Relaxed structures from a DFT study of interstitial O in amorphous Ga2O3

They can include metastable forms and reference structures, such as a clean host or a free molecule. Learned potentials proposed many of the starting structures, and made any amorphous part.

A periodic cell (Ga72O109), relaxed in r2SCAN:
181
Lattice="12.9476 0 0 0 12.9476 0 0 0 12.9476" pbc="T T T"
O 0.209 8.58 0.033
Ga 2.112 1.081 0.082
O 12.14 6.009 0.263
O 2.615 7.03 0.286
Ga 2.077 8.782 0.323
O 10.462 0.441 0.379
O 5.975 11.55 0.414
Ga 9.185 4.861 0.477
Ga 6.406 5.95 0.53
O 4.253 9.591 0.528
Ga 12.276 10.192 0.46
O 0.379 0.892 0.747
Ga 6.242 9.676 0.871
O 0.184 3.617 0.977
O 10.406 3.614 1.044
O 3.623 3.874 1.037
O 7.481 4.522 1.031
O 8.2 9.656 0.972
Ga 6.949 2.62 1.077
Ga 3.313 11.095 1.159
O 5.511 1.335 1.324
Ga 3.559 5.722 1.422
Ga 10.033 1.87 1.471
O 9.461 6.418 1.457
O 6.75 7.502 1.504
Ga 11.255 6.923 1.603
O 10.556 8.661 1.633
O 2.651 1.535 1.824
O 1.966 9.954 1.793
Ga 8.581 8.02 1.891
Ga 5.639 12.579 1.927
Ga 4.244 2.518 2.159
O 12.049 10.817 2.201
Ga 0.183 1.932 2.267
O 8.358 1.945 2.282
Ga 0.447 4.814 2.343
O 2.146 5.539 2.647
O 5.056 5.963 2.63
O 3.928 12.101 2.592
O 5.934 3.298 2.747
O 5.977 9.704 2.713
O 11.334 1.546 2.775
O 12.269 6.209 2.98
Ga 5.435 7.876 3.003
O 3.585 8.008 3.066
Ga 10.681 9.841 3.083
O 6.96 12.239 3.158
O 0.882 0.464 3.38
Ga 2.773 0.497 3.491
O 0.369 3.34 3.534
Ga 0.052 11.786 3.483
Ga 7.825 0.843 3.608
Ga 6.161 4.855 3.647
O 8.291 8.487 3.689
Ga 2.432 9.402 3.667
O 9.266 10.902 3.688
Ga 7.402 10.346 3.792
O 3.943 1.964 3.929
Ga 2.666 6.645 4.035
O 7.744 5.607 4.234
O 11.411 8.624 4.228
O 1.384 7.955 4.259
O 1.43 10.845 4.279
Ga 10.721 1.982 4.45
O 10.211 3.71 4.405
Ga 12.725 7.185 4.556
O 9.384 0.711 4.659
O 11.636 11.932 4.721
O 5.802 7.631 4.814
O 6.916 1.695 4.985
Ga 5.254 2.508 5.097
Ga 7.69 7.344 5.057
Ga 9.16 4.853 5.247
Ga 0.132 3.591 5.31
O 5.5 4.341 5.322
O 3.537 9.806 5.263
Ga 9.777 11.762 5.306
O 2.761 0.083 5.396
O 0.603 5.488 5.373
O 3.274 5.853 5.525
O 6.582 10.178 5.462
O 9.592 6.743 5.696
O 12.015 1.646 5.846
Ga 10.582 8.353 5.872
Ga 2.391 11.232 5.888
Ga 5.064 8.987 6.046
O 1.71 3.145 6.206
O 8.055 12.289 6.16
Ga 8.166 1.155 6.344
O 12.154 7.493 6.34
O 9.928 9.997 6.263
Ga 12.2 12.735 6.305
Ga 2.576 1.545 6.543
Ga 4.828 5.577 6.632
O 4.384 1.992 6.668
O 11.894 4.09 6.665
Ga 2.039 5.015 6.665
O 0.697 11.802 6.843
O 7.521 7.534 6.906
O 9.517 2.168 7.037
O 8.581 4.707 7.001
Ga 6.773 11.28 7.006
O 10.582 12.353 7.128
Ga 12.246 5.867 7.197
O 4.618 7.426 7.239
Ga 11.221 2.632 7.506
O 7.147 1.955 7.707
Ga 9.053 6.425 7.723
O 5.535 9.906 7.725
O 2.985 11.07 7.719
O 3.525 4.72 7.777
Ga 5.47 1.41 8.029
O 6.177 5.15 7.952
Ga 9.944 10.818 7.953
O 5.601 12.514 7.954
O 0.919 5.677 8.074
Ga 7.689 8.883 8.133
O 1.838 0.975 8.187
Ga 8.441 3.284 8.238
O 10.85 6.009 8.335
O 9.502 8.287 8.325
O 8.095 10.668 8.295
Ga 1.619 12.066 8.461
Ga 4.513 11.216 8.781
O 12.084 1.696 8.868
Ga 5.085 7.425 8.977
O 10.178 3.474 9.134
Ga 3.5 3.756 9.294
O 5.603 5.569 9.271
O 4.46 2.171 9.399
O 10.931 10.264 9.423
O 8.683 5.988 9.548
O 6.7 8.128 9.479
Ga 0.852 1.776 9.607
O 1.659 3.429 9.563
Ga 0.833 5.085 9.823
O 0.669 11.313 9.816
O 7.418 3.449 9.859
Ga 10.367 8.538 9.929
O 3.213 12.342 10.017
Ga 10.507 5.294 10.054
Ga 10.651 1.943 10.169
Ga 7.216 5.189 10.265
O 8.91 1.263 10.375
O 4.125 7.768 10.533
O 5.236 10.766 10.498
O 11.448 7.328 10.65
Ga 4.125 0.85 10.72
O 12.252 4.765 10.721
Ga 11.902 11.257 10.687
O 5.981 0.554 10.905
O 3.582 4.678 10.899
O 1.413 6.468 10.934
O 11.098 12.905 10.869
Ga 7.209 2.088 11.119
O 0.995 0.836 11.181
Ga 7.359 7.95 11.162
O 8.966 8.768 11.167
Ga 1.833 11.52 11.324
Ga 3.246 6.442 11.536
Ga 4.407 9.405 11.535
O 2.506 9.742 11.649
Ga 6.399 11.821 11.558
O 11.605 2.383 11.697
O 8.258 11.654 11.723
O 9.958 4.801 11.781
O 7.23 6.234 11.796
Ga 12.798 7.068 11.838
Ga 9.25 0.299 11.94
O 3.389 1.969 11.96
O 6.229 9.006 12.088
O 6.05 3.198 12.213
O 10.886 10.343 12.193
Ga 12.21 0.675 12.27
Ga 4.294 3.637 12.283
O 0.138 11.453 12.283
Ga 9.108 10.136 12.41
Ga 11.745 4.066 12.576
O 8.025 1.633 12.729
O 4.722 5.83 12.825
O 2.819 12.281 12.782

A periodic cell (Ga72O109), relaxed in HSE06:
181
Lattice="12.9476 0 0 0 12.9476 0 0 0 12.9476" pbc="T T T"
O 0.218 8.582 0.036
Ga 2.118 1.078 0.087
O 12.13 6.024 0.261
O 2.653 7.042 0.284
Ga 2.081 8.78 0.325
O 10.466 0.463 0.371
O 5.991 11.559 0.412
Ga 9.193 4.865 0.474
Ga 6.42 5.95 0.498
O 4.264 9.615 0.522
Ga 12.286 10.194 0.456
O 0.38 0.925 0.733
Ga 6.244 9.691 0.864
O 0.166 3.633 0.992
O 10.399 3.611 1.03
O 3.618 3.867 1.04
O 7.485 4.52 0.992
O 8.197 9.629 0.953
Ga 6.95 2.621 1.073
Ga 3.308 11.096 1.159
O 5.528 1.332 1.345
Ga 3.565 5.711 1.425
Ga 10.027 1.875 1.471
O 9.458 6.412 1.464
O 6.745 7.468 1.519
Ga 11.249 6.917 1.612
O 10.543 8.647 1.65
O 2.67 1.527 1.821
O 1.979 9.946 1.794
Ga 8.571 8.009 1.897
Ga 5.644 12.574 1.929
Ga 4.256 2.514 2.158
O 12.052 10.804 2.2
Ga 0.166 1.936 2.267
O 8.354 1.933 2.278
Ga 0.449 4.814 2.36
O 2.143 5.552 2.642
O 3.931 12.102 2.584
O 5.935 3.322 2.724
O 5.011 5.97 2.676
O 5.997 9.694 2.702
O 11.324 1.559 2.777
O 12.273 6.21 2.983
Ga 5.436 7.877 3.006
O 3.59 8.028 3.081
Ga 10.684 9.833 3.084
O 6.964 12.236 3.159
O 0.883 0.451 3.347
Ga 2.774 0.501 3.481
O 0.366 3.335 3.541
Ga 0.05 11.779 3.479
Ga 7.822 0.841 3.609
Ga 6.137 4.859 3.656
O 8.285 8.478 3.693
Ga 2.426 9.401 3.679
O 9.266 10.885 3.698
Ga 7.401 10.34 3.799
O 3.958 1.956 3.923
Ga 2.69 6.647 4.027
O 11.419 8.621 4.229
O 7.721 5.604 4.253
O 1.394 7.943 4.264
O 1.422 10.841 4.282
O 10.19 3.698 4.425
Ga 10.711 1.978 4.454
Ga 12.735 7.184 4.557
O 9.376 0.707 4.661
O 11.633 11.934 4.712
O 5.803 7.651 4.817
O 6.911 1.692 4.983
Ga 5.248 2.499 5.107
Ga 7.681 7.343 5.061
Ga 9.145 4.854 5.247
Ga 0.136 3.586 5.317
O 5.476 4.332 5.323
O 3.528 9.816 5.271
Ga 9.773 11.756 5.309
O 2.737 0.091 5.386
O 0.594 5.478 5.389
O 3.262 5.856 5.532
O 6.576 10.186 5.464
O 9.592 6.739 5.694
O 12.004 1.637 5.844
Ga 10.587 8.344 5.864
Ga 2.384 11.24 5.888
Ga 5.056 8.998 6.048
O 1.712 3.141 6.207
O 8.054 12.289 6.168
Ga 8.158 1.152 6.344
O 12.152 7.481 6.333
O 9.943 9.986 6.265
Ga 12.193 12.729 6.295
Ga 2.569 1.539 6.548
Ga 4.809 5.574 6.636
O 4.38 1.966 6.667
O 11.902 4.075 6.671
Ga 2.033 5.013 6.668
O 0.693 11.809 6.842
O 7.54 7.531 6.909
O 8.594 4.7 7.005
Ga 6.773 11.275 7.011
O 9.51 2.151 7.053
O 10.583 12.338 7.117
Ga 12.252 5.858 7.191
O 4.621 7.428 7.239
Ga 11.212 2.626 7.501
O 7.138 1.963 7.699
Ga 9.072 6.417 7.716
O 5.518 9.918 7.72
O 2.983 11.094 7.718
O 3.516 4.711 7.782
O 6.152 5.149 7.947
Ga 9.952 10.809 7.949
Ga 5.468 1.406 8.031
O 5.61 12.514 7.965
O 0.918 5.672 8.078
Ga 7.718 8.87 8.134
O 1.826 0.974 8.19
Ga 8.439 3.28 8.238
O 10.861 6 8.332
O 9.52 8.282 8.33
O 8.102 10.653 8.279
Ga 1.61 12.066 8.46
Ga 4.513 11.223 8.783
O 12.076 1.706 8.869
Ga 5.091 7.44 8.972
O 10.172 3.471 9.133
O 5.633 5.593 9.24
Ga 3.487 3.749 9.299
O 4.449 2.165 9.392
O 10.93 10.276 9.428
O 8.695 5.984 9.536
O 6.703 8.149 9.474
Ga 0.843 1.781 9.605
O 1.653 3.433 9.575
Ga 0.832 5.093 9.828
O 0.671 11.315 9.818
O 7.419 3.452 9.863
Ga 10.38 8.547 9.931
Ga 10.508 5.278 10.044
O 3.218 12.342 10.025
Ga 10.648 1.948 10.169
Ga 7.225 5.198 10.244
O 8.914 1.269 10.383
O 4.131 7.767 10.531
O 5.237 10.769 10.504
O 11.48 7.358 10.637
Ga 4.125 0.851 10.72
O 12.252 4.779 10.722
Ga 11.906 11.267 10.692
O 5.979 0.557 10.905
O 3.597 4.677 10.896
O 1.419 6.458 10.949
O 11.103 12.911 10.876
Ga 7.207 2.091 11.124
O 0.985 0.843 11.173
Ga 7.361 7.966 11.153
O 8.969 8.777 11.157
Ga 1.834 11.513 11.324
Ga 3.256 6.44 11.534
Ga 4.41 9.407 11.537
Ga 6.403 11.828 11.556
O 11.604 2.4 11.686
O 2.514 9.741 11.657
O 8.261 11.659 11.732
O 9.967 4.822 11.781
O 7.223 6.247 11.767
Ga 12.8 7.074 11.84
Ga 9.25 0.306 11.944
O 3.385 1.965 11.959
O 6.221 8.992 12.094
O 6.038 3.177 12.219
O 10.889 10.346 12.202
Ga 12.214 0.703 12.259
Ga 4.291 3.634 12.287
O 0.143 11.446 12.278
Ga 9.112 10.136 12.407
Ga 11.743 4.079 12.576
O 8.025 1.635 12.726
O 4.73 5.803 12.833
O 2.805 12.277 12.785

A periodic cell (Ga72O109, charge -1, net moment 1 μB), relaxed in r2SCAN:
181
Lattice="12.9476 0 0 0 12.9476 0 0 0 12.9476" pbc="T T T"
Ga 2.106 1.058 0.062
O 12.223 5.988 0.305
O 2.653 7.029 0.284
Ga 2.073 8.774 0.275
O 10.447 0.425 0.398
Ga 6.424 5.906 0.381
O 5.973 11.491 0.392
Ga 9.247 4.877 0.506
O 4.243 9.548 0.478
Ga 12.19 10.088 0.525
O 0.38 0.861 0.777
Ga 6.221 9.602 0.817
O 8.221 9.522 0.932
Ga 6.946 2.612 1.045
O 0.194 3.581 1
O 7.529 4.546 0.98
O 10.435 3.622 1.11
O 3.552 3.855 1.071
Ga 3.314 11.059 1.149
O 5.522 1.284 1.295
O 9.484 6.53 1.383
O 6.597 7.448 1.414
Ga 10.043 1.866 1.492
Ga 3.519 5.702 1.451
O 10.911 8.778 1.5
Ga 11.294 6.982 1.555
O 1.927 9.951 1.744
O 2.663 1.483 1.81
Ga 8.356 7.896 1.905
Ga 5.642 12.533 1.904
Ga 4.247 2.465 2.117
O 8.351 1.938 2.264
Ga 0.182 1.952 2.274
Ga 0.352 4.845 2.333
O 11.991 10.904 2.262
O 5.923 3.318 2.599
O 2.037 5.58 2.616
O 3.929 12.059 2.584
O 4.925 5.996 2.716
O 5.916 9.664 2.653
O 11.336 1.534 2.801
O 12.152 6.209 3.008
Ga 5.273 7.891 3.022
O 3.424 8.039 3.093
Ga 10.644 9.811 3.052
O 7.001 12.208 3.087
O 0.878 0.538 3.42
Ga 2.776 0.469 3.487
O 0.301 3.384 3.543
Ga 12.923 11.897 3.507
Ga 7.833 0.814 3.575
Ga 6.105 4.832 3.559
O 8.111 8.393 3.637
Ga 2.284 9.437 3.651
O 9.209 10.806 3.725
Ga 7.316 10.283 3.809
O 4 1.901 3.892
Ga 2.423 6.691 4.035
O 7.675 5.583 4.17
O 1.14 8.024 4.194
O 1.367 10.927 4.25
O 11.003 8.51 4.27
O 10.046 3.626 4.444
Ga 10.738 1.961 4.494
O 9.382 0.676 4.649
Ga 12.458 7.287 4.566
O 5.668 7.741 4.84
O 11.606 12.036 4.798
O 6.931 1.652 4.973
Ga 5.259 2.451 5.103
O 5.42 4.287 5.208
Ga 7.52 7.272 5.156
Ga 0.19 3.625 5.326
Ga 8.981 4.755 5.284
O 3.376 9.793 5.287
O 6.273 10.492 5.333
Ga 9.787 11.695 5.28
O 2.76 0.093 5.397
O 0.623 5.54 5.415
O 3.235 5.964 5.462
O 12.057 1.653 5.869
O 9.411 6.548 5.878
Ga 2.328 11.26 5.896
Ga 10.174 8.381 6.029
Ga 4.981 9.138 6.031
O 1.792 3.171 6.17
O 8.073 8.677 6.247
O 8.181 12.237 6.237
Ga 8.233 1.126 6.314
O 11.898 7.464 6.333
Ga 4.883 5.752 6.369
O 10.295 10.198 6.394
Ga 12.186 12.747 6.423
Ga 2.606 1.55 6.561
O 4.425 1.948 6.678
O 11.925 4.085 6.655
Ga 2.143 5.021 6.676
O 6.688 6.268 6.784
O 0.713 11.802 6.881
O 9.585 2.134 7.043
Ga 6.811 11.267 6.997
O 8.45 4.553 7.096
Ga 12.358 5.875 7.144
O 4.609 7.492 7.262
Ga 11.3 2.61 7.522
O 10.699 12.568 7.459
O 3.755 4.76 7.618
O 7.203 1.88 7.694
O 5.59 9.926 7.702
O 3.01 11.074 7.725
Ga 9.277 6.155 7.791
Ga 5.515 1.39 8.046
Ga 7.787 8.879 8.042
Ga 9.998 10.994 8.048
O 5.652 12.507 7.972
O 1.025 5.699 8.065
O 1.893 0.967 8.187
O 9.533 8.084 8.249
Ga 8.522 3.114 8.331
O 11.019 5.864 8.399
O 8.164 10.662 8.365
Ga 1.66 12.072 8.499
Ga 4.542 11.218 8.763
O 12.214 1.75 8.907
Ga 5.122 7.183 8.975
O 10.24 3.4 9.175
Ga 3.894 4.009 9.273
O 6.789 7.957 9.29
O 4.577 2.25 9.409
O 1.865 3.462 9.402
O 5.494 5.407 9.422
O 10.969 10.189 9.437
Ga 1 1.854 9.618
O 8.755 5.843 9.559
Ga 0.976 5.034 9.818
O 0.683 11.323 9.843
O 7.423 3.388 9.856
Ga 10.39 8.465 9.865
O 3.235 12.375 10.013
Ga 10.623 5.227 10.125
Ga 10.737 1.842 10.171
Ga 7.159 5.157 10.16
O 8.945 1.23 10.369
O 4.179 7.736 10.518
O 5.242 10.756 10.468
Ga 4.135 0.902 10.689
O 11.396 7.238 10.689
Ga 11.912 11.197 10.724
O 12.394 4.707 10.764
O 5.985 0.539 10.903
O 1.444 6.507 10.887
O 11.131 12.872 10.872
O 3.436 4.662 10.964
Ga 7.352 7.937 11.035
O 8.954 8.766 11.046
Ga 7.191 2.064 11.123
O 1.03 0.882 11.205
Ga 1.82 11.494 11.351
Ga 3.267 6.45 11.537
Ga 4.406 9.386 11.475
Ga 6.395 11.8 11.543
O 2.518 9.725 11.597
O 11.594 2.33 11.747
O 7.266 6.231 11.704
O 8.251 11.632 11.741
O 10.075 4.779 11.84
Ga 12.83 7.014 11.81
Ga 9.247 0.283 11.949
O 3.415 1.959 11.984
O 6.253 8.999 11.998
O 6.026 3.194 12.224
O 10.856 10.347 12.188
Ga 12.22 0.621 12.303
Ga 4.26 3.655 12.314
O 0.116 11.403 12.325
Ga 9.089 10.072 12.359
Ga 11.794 4.009 12.596
O 8.025 1.627 12.713
O 4.71 5.738 12.833
O 2.816 12.251 12.781
O 0.239 8.568 12.868

A periodic cell (Ga72O109, charge -1, net moment 1 μB), relaxed in HSE06:
181
Lattice="12.9476 0 0 0 12.9476 0 0 0 12.9476" pbc="T T T"
Ga 2.107 1.052 0.061
O 12.21 5.998 0.298
O 2.675 7.038 0.285
Ga 2.064 8.768 0.279
O 10.447 0.455 0.389
Ga 6.426 5.908 0.363
O 5.986 11.503 0.39
Ga 9.247 4.887 0.503
O 4.262 9.568 0.471
Ga 12.181 10.079 0.523
O 0.379 0.887 0.763
Ga 6.229 9.617 0.807
O 8.221 9.514 0.914
Ga 6.944 2.616 1.045
O 0.174 3.595 1.019
O 7.529 4.548 0.951
O 10.422 3.626 1.1
O 3.554 3.852 1.072
Ga 3.314 11.056 1.145
O 5.535 1.287 1.315
Ga 3.526 5.697 1.45
O 9.485 6.532 1.389
O 6.6 7.437 1.41
Ga 10.036 1.877 1.496
O 10.907 8.774 1.51
Ga 11.294 6.98 1.56
O 2.676 1.477 1.803
O 1.948 9.938 1.75
Ga 8.352 7.899 1.893
Ga 5.647 12.532 1.905
Ga 4.253 2.464 2.115
O 8.346 1.927 2.262
Ga 0.169 1.953 2.274
O 11.996 10.888 2.262
Ga 0.362 4.84 2.358
O 5.922 3.336 2.588
O 2.044 5.586 2.616
O 5.939 9.657 2.643
O 3.933 12.062 2.57
O 4.919 6.004 2.722
O 11.327 1.551 2.803
O 12.167 6.213 3.007
Ga 5.282 7.896 3.018
O 3.438 8.048 3.108
Ga 10.646 9.81 3.059
O 7.002 12.209 3.09
O 0.881 0.52 3.387
Ga 2.778 0.473 3.476
Ga 12.928 11.883 3.502
Ga 7.833 0.811 3.581
O 0.309 3.375 3.555
Ga 6.091 4.836 3.568
O 8.121 8.392 3.626
Ga 2.289 9.434 3.665
O 9.215 10.8 3.742
Ga 7.322 10.284 3.811
O 4.007 1.897 3.885
Ga 2.449 6.694 4.027
O 7.662 5.578 4.186
O 1.158 8.012 4.205
O 11.019 8.508 4.269
O 1.364 10.917 4.257
Ga 10.728 1.958 4.497
O 10.034 3.617 4.466
Ga 12.471 7.288 4.565
O 9.377 0.676 4.655
O 5.678 7.75 4.833
O 11.609 12.031 4.787
O 6.929 1.651 4.972
Ga 5.256 2.446 5.103
Ga 7.523 7.278 5.135
O 5.406 4.281 5.209
Ga 0.189 3.612 5.336
Ga 8.975 4.756 5.292
O 3.379 9.803 5.293
O 6.286 10.476 5.337
Ga 9.792 11.696 5.301
O 2.741 0.1 5.387
O 0.615 5.522 5.43
O 3.224 5.955 5.464
O 12.048 1.649 5.864
O 9.416 6.54 5.88
Ga 2.326 11.267 5.898
Ga 10.183 8.365 6.018
Ga 4.98 9.134 6.033
O 1.788 3.163 6.178
O 8.168 12.239 6.233
Ga 8.226 1.123 6.319
O 11.9 7.449 6.325
O 8.077 8.649 6.251
Ga 4.859 5.742 6.379
O 10.29 10.176 6.389
Ga 12.189 12.744 6.404
Ga 2.603 1.544 6.563
O 4.422 1.928 6.671
O 11.929 4.072 6.663
Ga 2.131 5.016 6.676
O 6.67 6.254 6.771
O 0.714 11.814 6.884
Ga 6.809 11.26 6.998
O 9.579 2.114 7.067
O 8.464 4.552 7.1
Ga 12.361 5.864 7.142
O 4.611 7.489 7.257
O 10.678 12.537 7.395
Ga 11.287 2.606 7.522
O 3.741 4.751 7.62
O 7.194 1.891 7.687
O 5.574 9.937 7.697
O 3.008 11.093 7.725
Ga 9.295 6.147 7.79
Ga 5.514 1.388 8.042
Ga 7.809 8.866 8.039
Ga 10.004 10.975 8.038
O 5.658 12.508 7.978
O 1.021 5.693 8.068
O 1.882 0.97 8.19
Ga 8.518 3.118 8.331
O 9.546 8.08 8.254
O 8.17 10.649 8.347
O 11.027 5.859 8.401
Ga 1.659 12.077 8.505
Ga 4.542 11.224 8.761
O 12.2 1.753 8.907
Ga 5.119 7.193 8.97
O 10.233 3.405 9.177
Ga 3.883 4.004 9.273
O 6.79 7.962 9.278
O 4.568 2.247 9.398
O 1.856 3.466 9.424
O 5.494 5.417 9.404
O 10.968 10.203 9.443
Ga 0.987 1.859 9.614
O 8.757 5.841 9.55
Ga 0.97 5.041 9.821
O 0.685 11.327 9.847
O 7.422 3.393 9.86
Ga 10.397 8.476 9.866
O 3.234 12.378 10.014
Ga 7.156 5.166 10.138
Ga 10.621 5.224 10.123
Ga 10.73 1.858 10.176
O 8.951 1.239 10.38
O 4.182 7.737 10.519
O 5.235 10.763 10.473
Ga 4.132 0.904 10.682
O 11.412 7.258 10.677
Ga 11.914 11.209 10.736
O 12.391 4.727 10.769
O 5.98 0.545 10.902
O 1.449 6.5 10.899
O 11.14 12.883 10.881
O 3.454 4.663 10.961
Ga 7.351 7.945 11.023
O 8.952 8.773 11.036
Ga 7.181 2.071 11.128
O 1.018 0.897 11.201
Ga 1.815 11.475 11.356
Ga 3.274 6.449 11.538
Ga 4.41 9.387 11.478
Ga 6.393 11.808 11.54
O 2.522 9.717 11.611
O 11.592 2.358 11.739
O 7.249 6.24 11.681
O 8.249 11.643 11.741
O 10.079 4.804 11.843
Ga 12.826 7.013 11.806
Ga 9.24 0.295 11.956
O 3.412 1.952 11.98
O 6.258 9.003 11.992
O 6.014 3.183 12.231
O 10.85 10.351 12.192
Ga 12.221 0.661 12.29
Ga 4.253 3.648 12.316
Ga 9.084 10.079 12.346
O 0.119 11.378 12.323
Ga 11.789 4.03 12.603
O 8.016 1.631 12.711
O 4.71 5.729 12.837
O 2.799 12.243 12.781
O 0.237 8.56 12.878

A periodic cell (Ga72O109, charge -2), relaxed in r2SCAN:
181
Lattice="12.9476 0 0 0 12.9476 0 0 0 12.9476" pbc="T T T"
Ga 2.11 1.061 0.064
O 12.239 5.99 0.307
O 2.657 7.031 0.275
Ga 2.082 8.778 0.262
O 10.445 0.428 0.399
Ga 6.428 5.906 0.365
O 5.964 11.484 0.407
Ga 9.256 4.881 0.5
O 4.236 9.539 0.472
Ga 12.197 10.09 0.518
O 0.383 0.861 0.778
Ga 6.226 9.585 0.827
Ga 6.943 2.615 1.044
O 0.195 3.577 0.994
O 7.538 4.548 0.956
O 8.233 9.512 0.956
O 10.438 3.619 1.108
O 3.539 3.861 1.077
Ga 3.317 11.057 1.146
O 5.525 1.279 1.307
O 9.484 6.538 1.381
O 6.585 7.461 1.375
Ga 10.039 1.867 1.498
Ga 3.52 5.714 1.457
Ga 11.295 6.98 1.548
O 10.95 8.779 1.486
O 1.917 9.958 1.73
O 2.666 1.489 1.812
Ga 8.326 7.873 1.935
Ga 5.643 12.527 1.921
Ga 4.252 2.472 2.12
O 8.345 1.932 2.265
Ga 0.179 1.956 2.272
Ga 0.352 4.85 2.32
O 11.975 10.922 2.256
O 5.919 3.342 2.573
O 2.029 5.59 2.613
O 3.921 12.058 2.585
O 4.933 6.015 2.709
O 5.889 9.663 2.656
O 11.335 1.528 2.803
O 12.141 6.199 3.005
Ga 10.639 9.806 3.031
Ga 5.238 7.905 3.052
O 3.388 8.037 3.083
O 6.995 12.2 3.105
O 0.874 0.547 3.417
Ga 2.776 0.476 3.486
O 0.299 3.391 3.536
Ga 12.903 11.915 3.508
Ga 7.824 0.81 3.58
Ga 6.098 4.839 3.572
Ga 2.259 9.441 3.644
O 8.041 8.36 3.656
O 9.192 10.774 3.714
Ga 7.292 10.223 3.847
O 4.014 1.9 3.893
Ga 2.396 6.687 4.056
O 7.677 5.581 4.153
O 1.115 8.031 4.184
O 10.978 8.499 4.248
O 1.345 10.937 4.235
Ga 10.744 1.947 4.504
O 10.024 3.595 4.453
O 9.377 0.663 4.647
Ga 12.438 7.288 4.556
O 11.588 12.044 4.807
O 5.599 7.767 4.865
O 6.93 1.646 4.982
Ga 5.263 2.475 5.117
O 5.416 4.298 5.209
Ga 0.225 3.658 5.317
Ga 8.961 4.748 5.283
Ga 7.444 7.228 5.271
O 3.34 9.806 5.279
Ga 9.771 11.662 5.257
O 2.749 0.101 5.391
O 0.658 5.557 5.394
O 3.277 5.964 5.443
O 6.241 10.483 5.352
O 12.057 1.633 5.878
O 9.416 6.532 5.876
Ga 2.311 11.27 5.885
Ga 10.141 8.373 6.009
Ga 4.891 9.103 6.1
O 1.817 3.186 6.161
O 8.126 8.723 6.2
Ga 8.239 1.112 6.319
O 11.892 7.461 6.32
O 8.202 12.218 6.253
Ga 4.958 5.88 6.39
O 10.333 10.2 6.384
Ga 12.162 12.729 6.449
Ga 2.608 1.558 6.558
O 11.95 4.085 6.642
O 4.427 1.936 6.68
Ga 2.198 5.045 6.674
O 6.697 6.38 6.801
O 0.711 11.795 6.874
Ga 6.815 11.242 6.998
O 9.618 2.025 7.116
O 8.593 4.463 7.101
Ga 12.359 5.88 7.146
O 4.352 7.58 7.317
Ga 11.316 2.61 7.513
O 3.796 4.779 7.609
O 10.757 12.538 7.575
O 7.207 1.879 7.689
O 5.581 9.926 7.72
O 3.016 11.093 7.719
Ga 9.25 6.115 7.768
Ga 5.522 1.388 8.047
Ga 7.782 8.833 8.001
Ga 9.998 10.961 8.047
O 5.668 12.506 7.979
O 1.035 5.694 8.05
O 1.894 0.968 8.18
O 9.524 8.062 8.24
Ga 8.553 3.077 8.347
O 11.019 5.866 8.394
O 8.165 10.622 8.357
Ga 1.656 12.075 8.49
Ga 4.545 11.226 8.763
O 12.236 1.757 8.906
Ga 5.109 7.221 8.917
O 10.265 3.392 9.194
Ga 3.94 4.042 9.263
O 6.774 7.978 9.287
O 4.594 2.261 9.411
O 1.88 3.461 9.396
O 5.485 5.44 9.423
O 10.967 10.155 9.445
Ga 1.015 1.859 9.618
O 8.764 5.839 9.556
Ga 0.992 5.032 9.806
O 0.681 11.328 9.837
O 7.427 3.393 9.856
Ga 10.373 8.434 9.858
O 3.232 12.393 10.014
Ga 7.156 5.174 10.125
Ga 10.632 5.216 10.111
Ga 10.754 1.821 10.162
O 8.948 1.23 10.37
O 4.208 7.741 10.534
O 5.23 10.775 10.475
Ga 4.143 0.915 10.689
O 11.398 7.228 10.691
Ga 11.904 11.187 10.712
O 12.412 4.708 10.764
O 5.988 0.54 10.917
O 1.454 6.51 10.875
O 11.132 12.867 10.871
O 3.439 4.664 10.958
Ga 7.336 7.948 11.026
Ga 7.189 2.072 11.125
O 8.956 8.746 11.062
O 1.039 0.878 11.205
Ga 1.822 11.511 11.343
Ga 3.282 6.455 11.527
Ga 4.409 9.392 11.469
O 2.52 9.742 11.587
Ga 6.392 11.794 11.56
O 11.603 2.319 11.745
O 7.255 6.238 11.684
O 10.095 4.785 11.839
Ga 12.839 7.009 11.8
O 8.25 11.627 11.756
Ga 9.244 0.282 11.95
O 3.415 1.965 11.987
O 6.274 9.046 11.991
O 6.017 3.186 12.23
O 10.85 10.361 12.196
Ga 12.223 0.607 12.304
Ga 4.255 3.667 12.32
O 0.112 11.413 12.318
Ga 9.086 10.058 12.37
Ga 11.8 4.001 12.584
O 8.028 1.634 12.713
O 4.71 5.727 12.834
O 0.25 8.576 12.842
O 2.817 12.255 12.784
